Relaxed structures from a DFT study of BCl3 adsorbed on Ir(111), with a quarter layer of O in fcc hollows (2×2)

They can include metastable forms and reference structures, such as a clean host or a free molecule. Learned potentials proposed many of the starting structures, and made any amorphous part.

A slab (BCl3Ir64O4), relaxed in r2SCAN+rVV10 with the first 32 atoms held:
72
Lattice="10.8437 0 0 -5.4218 9.3909 0 0 0 29" pbc="T T F"
Ir 0 1.565 5
Ir 2.711 1.565 5
Ir 5.422 1.565 5
Ir 8.133 1.565 5
Ir -1.355 3.913 5
Ir 1.355 3.913 5
Ir 4.066 3.913 5
Ir 6.777 3.913 5
Ir -2.711 6.261 5
Ir 0 6.261 5
Ir 2.711 6.261 5
Ir 5.422 6.261 5
Ir -4.066 8.608 5
Ir -1.355 8.608 5
Ir 1.355 8.608 5
Ir 4.066 8.608 5
Ir 1.355 0.783 7.213
Ir 4.066 0.783 7.213
Ir 6.777 0.783 7.213
Ir 9.488 0.783 7.213
Ir 0 3.13 7.213
Ir 2.711 3.13 7.213
Ir 5.422 3.13 7.213
Ir 8.133 3.13 7.213
Ir -1.355 5.478 7.213
Ir 1.355 5.478 7.213
Ir 4.066 5.478 7.213
Ir 6.777 5.478 7.213
Ir -2.711 7.826 7.213
Ir 0 7.826 7.213
Ir 2.711 7.826 7.213
Ir 5.422 7.826 7.213
Ir 2.71 -0.001 9.378
Ir 5.425 0.002 9.378
Ir 8.136 -0.001 9.383
Ir -1.353 2.346 9.383
Ir 6.779 2.347 9.4
Ir 1.361 2.36 9.425
Ir 4.071 2.356 9.411
Ir 0 4.688 9.375
Ir 2.729 4.685 9.396
Ir 5.417 4.687 9.411
Ir 8.133 4.691 9.378
Ir -4.066 7.044 9.378
Ir -1.343 7.036 9.422
Ir 1.362 7.047 9.375
Ir 4.058 7.033 9.424
Ir -5.415 9.387 9.375
Ir -0.05 6.29 11.549
Ir 0.039 1.579 11.637
Ir 2.653 1.569 11.632
Ir 5.486 1.578 11.631
Ir 8.082 1.595 11.641
Ir 1.331 3.85 11.565
Ir -1.34 3.922 11.558
Ir 4.055 3.92 11.629
Ir 6.799 3.851 11.63
Ir -2.672 6.292 11.636
Ir 2.753 6.314 11.565
Ir 5.39 6.309 11.632
Ir -4.066 8.608 11.562
Ir -1.363 8.559 11.636
Ir 1.356 8.591 11.558
Ir 4.074 8.567 11.637
O 4.07 0.782 12.846
O 6.78 5.475 12.846
O 9.485 0.784 12.861
O 1.42 5.443 13.075
Cl 4.031 3.934 13.936
B 1.207 5.574 14.412
Cl 0.272 4.353 15.238
Cl 1.799 7.003 15.222

A slab (Ir64O4), relaxed in r2SCAN+rVV10 with the first 32 atoms held:
68
Lattice="10.8437 0 0 -5.4218 9.3909 0 0 0 25" pbc="T T F"
Ir 0 1.565 5
Ir 2.711 1.565 5
Ir 5.422 1.565 5
Ir 8.133 1.565 5
Ir -1.355 3.913 5
Ir 1.355 3.913 5
Ir 4.066 3.913 5
Ir 6.777 3.913 5
Ir -2.711 6.261 5
Ir 0 6.261 5
Ir 2.711 6.261 5
Ir 5.422 6.261 5
Ir -4.066 8.608 5
Ir -1.355 8.608 5
Ir 1.355 8.608 5
Ir 4.066 8.608 5
Ir 1.355 0.783 7.213
Ir 4.066 0.783 7.213
Ir 6.777 0.783 7.213
Ir 9.488 0.783 7.213
Ir 0 3.13 7.213
Ir 2.711 3.13 7.213
Ir 5.422 3.13 7.213
Ir 8.133 3.13 7.213
Ir -1.355 5.478 7.213
Ir 1.355 5.478 7.213
Ir 4.066 5.478 7.213
Ir 6.777 5.478 7.213
Ir -2.711 7.826 7.213
Ir 0 7.826 7.213
Ir 2.711 7.826 7.213
Ir 5.422 7.826 7.213
Ir -1.351 2.345 9.383
Ir 1.347 2.353 9.402
Ir 4.068 2.35 9.382
Ir 6.795 2.352 9.397
Ir -2.706 4.707 9.407
Ir 0 4.692 9.381
Ir 2.717 4.692 9.379
Ir 5.423 4.695 9.382
Ir -4.067 7.045 9.376
Ir -1.352 7.028 9.408
Ir 1.363 7.043 9.382
Ir 4.071 7.04 9.4
Ir -5.402 9.38 9.4
Ir -2.713 9.386 9.375
Ir -0.005 9.377 9.394
Ir 2.717 9.387 9.384
Ir 2.706 1.612 11.549
Ir 5.43 1.558 11.548
Ir 0.058 1.589 11.624
Ir 8.09 1.594 11.632
Ir 6.78 3.84 11.62
Ir -1.351 3.909 11.567
Ir 1.355 3.862 11.634
Ir 4.075 3.868 11.558
Ir 0.021 6.255 11.622
Ir 2.756 6.287 11.634
Ir 5.342 6.273 11.637
Ir 4.072 8.538 11.629
Ir -4.039 8.623 11.622
Ir -1.318 8.632 11.609
Ir 1.318 8.632 11.555
Ir -2.629 6.243 11.691
O 9.489 0.768 12.845
O 6.712 5.442 12.851
O 1.393 5.466 12.889
O -2.678 7.9 12.923

A slab (BCl3Ir64O4), relaxed in rev-vdW-DF2 with the first 32 atoms held:
72
Lattice="10.9141 0 0 -5.4571 9.4519 0 0 0 29.1885" pbc="T T F"
Ir 0 1.575 5.033
Ir 2.729 1.575 5.033
Ir 5.457 1.575 5.033
Ir 8.186 1.575 5.033
Ir -1.364 3.938 5.033
Ir 1.364 3.938 5.033
Ir 4.092 3.938 5.033
Ir 6.821 3.938 5.033
Ir -2.729 6.302 5.033
Ir 0 6.302 5.033
Ir 2.729 6.302 5.033
Ir 5.457 6.302 5.033
Ir -4.092 8.664 5.033
Ir -1.364 8.664 5.033
Ir 1.364 8.664 5.033
Ir 4.092 8.664 5.033
Ir 1.364 0.788 7.26
Ir 4.092 0.788 7.26
Ir 6.821 0.788 7.26
Ir 9.55 0.788 7.26
Ir 0 3.15 7.26
Ir 2.729 3.15 7.26
Ir 5.457 3.15 7.26
Ir 8.186 3.15 7.26
Ir -1.364 5.514 7.26
Ir 1.364 5.514 7.26
Ir 4.092 5.514 7.26
Ir 6.821 5.514 7.26
Ir -2.729 7.877 7.26
Ir 0 7.877 7.26
Ir 2.729 7.877 7.26
Ir 5.457 7.877 7.26
Ir -1.355 2.358 9.437
Ir -2.719 4.73 9.431
Ir 0.001 4.726 9.436
Ir 2.733 4.722 9.439
Ir 5.46 4.724 9.437
Ir 1.365 7.091 9.443
Ir 2.731 9.447 9.438
Ir 1.366 2.358 9.487
Ir 4.086 2.359 9.458
Ir 6.834 2.365 9.461
Ir -4.089 7.099 9.461
Ir -1.366 7.096 9.49
Ir 4.096 7.088 9.462
Ir -5.441 9.446 9.459
Ir -2.731 9.448 9.517
Ir -0.017 9.438 9.466
Ir 5.498 1.599 11.612
Ir -1.363 3.935 11.633
Ir 4.106 3.923 11.621
Ir 1.348 8.681 11.628
Ir 0.008 1.619 11.683
Ir 2.735 1.614 11.682
Ir 8.151 1.604 11.702
Ir 1.35 3.918 11.682
Ir 6.836 3.893 11.702
Ir -2.691 6.269 11.673
Ir -0.022 6.3 11.689
Ir 2.768 6.326 11.706
Ir 5.393 6.314 11.699
Ir -1.342 8.648 11.691
Ir 4.071 8.603 11.698
Ir -4.096 8.655 11.696
O 9.544 0.767 12.946
O 6.801 5.51 12.949
O 1.383 5.522 12.962
O -1.314 8.65 13.696
Cl 2.939 1.74 14.064
Cl -4.106 8.552 14.082
B -2.238 9.169 14.518
Cl -2.047 9.088 16.288

A slab (BCl3Ir64O4), relaxed in vdW-DF2 with the first 32 atoms held:
72
Lattice="11.2731 0 0 -5.6365 9.7628 0 0 0 30.1484" pbc="T T F"
Ir 0 1.627 5.198
Ir 2.818 1.627 5.198
Ir 5.637 1.627 5.198
Ir 8.455 1.627 5.198
Ir -1.409 4.068 5.198
Ir 1.409 4.068 5.198
Ir 4.227 4.068 5.198
Ir 7.045 4.068 5.198
Ir -2.818 6.509 5.198
Ir 0 6.509 5.198
Ir 2.818 6.509 5.198
Ir 5.637 6.509 5.198
Ir -4.227 8.949 5.198
Ir -1.409 8.949 5.198
Ir 1.409 8.949 5.198
Ir 4.227 8.949 5.198
Ir 1.409 0.814 7.499
Ir 4.227 0.814 7.499
Ir 7.045 0.814 7.499
Ir 9.864 0.814 7.499
Ir 0 3.254 7.499
Ir 2.818 3.254 7.499
Ir 5.637 3.254 7.499
Ir 8.455 3.254 7.499
Ir -1.409 5.695 7.499
Ir 1.409 5.695 7.499
Ir 4.227 5.695 7.499
Ir 7.045 5.695 7.499
Ir -2.818 8.136 7.499
Ir 0 8.136 7.499
Ir 2.818 8.136 7.499
Ir 5.637 8.136 7.499
Ir -1.407 2.436 9.736
Ir 4.227 2.443 9.741
Ir -2.814 4.888 9.727
Ir 0.004 4.878 9.733
Ir 2.827 4.879 9.747
Ir 1.407 7.323 9.741
Ir 2.823 9.756 9.739
Ir 2.809 0.013 9.828
Ir 1.401 2.441 9.776
Ir 7.062 2.449 9.763
Ir 5.616 4.874 9.783
Ir -4.23 7.332 9.765
Ir -1.419 7.327 9.793
Ir 4.226 7.322 9.773
Ir -0.01 9.744 9.76
Ir -5.626 9.755 9.762
Ir 5.701 1.619 11.972
Ir 2.818 1.657 12.023
Ir 4.256 4.028 12.041
Ir -1.421 4.059 12.005
Ir 1.387 8.963 11.996
Ir 0.055 1.698 12.086
Ir 8.379 1.674 12.112
Ir 1.33 4.027 12.051
Ir 7.071 3.969 12.101
Ir -2.734 6.498 12.072
Ir -0.074 6.537 12.095
Ir 2.885 6.559 12.119
Ir 5.522 6.557 12.109
Ir 4.207 8.844 12.114
Ir -1.4 8.934 12.074
Ir -4.216 8.955 12.077
O 9.868 0.792 13.273
O 1.419 5.715 13.297
O 7.02 5.706 13.265
Cl 3.519 2.837 14.201
O -1.367 9.008 14.194
Cl -4.138 8.959 14.673
B -2.287 9.021 15.109
Cl -2.019 9.093 16.858

A slab (Ir64O4), relaxed in vdW-DF2 with the first 32 atoms held:
68
Lattice="11.2731 0 0 -5.6365 9.7628 0 0 0 30.1484" pbc="T T F"
Ir 0 1.627 5.198
Ir 2.818 1.627 5.198
Ir 5.637 1.627 5.198
Ir 8.455 1.627 5.198
Ir -1.409 4.068 5.198
Ir 1.409 4.068 5.198
Ir 4.227 4.068 5.198
Ir 7.045 4.068 5.198
Ir -2.818 6.509 5.198
Ir 0 6.509 5.198
Ir 2.818 6.509 5.198
Ir 5.637 6.509 5.198
Ir -4.227 8.949 5.198
Ir -1.409 8.949 5.198
Ir 1.409 8.949 5.198
Ir 4.227 8.949 5.198
Ir 1.409 0.814 7.499
Ir 4.227 0.814 7.499
Ir 7.045 0.814 7.499
Ir 9.864 0.814 7.499
Ir 0 3.254 7.499
Ir 2.818 3.254 7.499
Ir 5.637 3.254 7.499
Ir 8.455 3.254 7.499
Ir -1.409 5.695 7.499
Ir 1.409 5.695 7.499
Ir 4.227 5.695 7.499
Ir 7.045 5.695 7.499
Ir -2.818 8.136 7.499
Ir 0 8.136 7.499
Ir 2.818 8.136 7.499
Ir 5.637 8.136 7.499
Ir -1.408 2.44 9.747
Ir 4.229 2.44 9.746
Ir -2.812 4.876 9.741
Ir 0 4.878 9.747
Ir 2.825 4.876 9.741
Ir 5.636 4.878 9.746
Ir -4.226 7.321 9.746
Ir 1.41 7.322 9.746
Ir -5.63 9.757 9.741
Ir -2.819 9.759 9.746
Ir 0.007 9.757 9.741
Ir 2.818 9.76 9.747
Ir 1.408 2.44 9.769
Ir 7.045 2.44 9.77
Ir -1.41 7.321 9.769
Ir 4.227 7.321 9.769
Ir -1.409 4.064 12.005
Ir 4.227 4.064 12.005
Ir -4.227 8.945 12.005
Ir 1.409 8.945 12.005
Ir 0.092 1.679 12.11
Ir 2.714 1.682 12.112
Ir 5.727 1.679 12.109
Ir 8.349 1.683 12.112
Ir 1.407 3.956 12.111
Ir 7.042 3.956 12.111
Ir -2.727 6.561 12.111
Ir -0.105 6.565 12.113
Ir 2.91 6.561 12.11
Ir 5.532 6.565 12.112
Ir -1.412 8.838 12.111
Ir 4.225 8.837 12.111
O 4.223 0.812 13.242
O 9.859 0.813 13.24
O 1.405 5.693 13.24
O 7.041 5.693 13.24
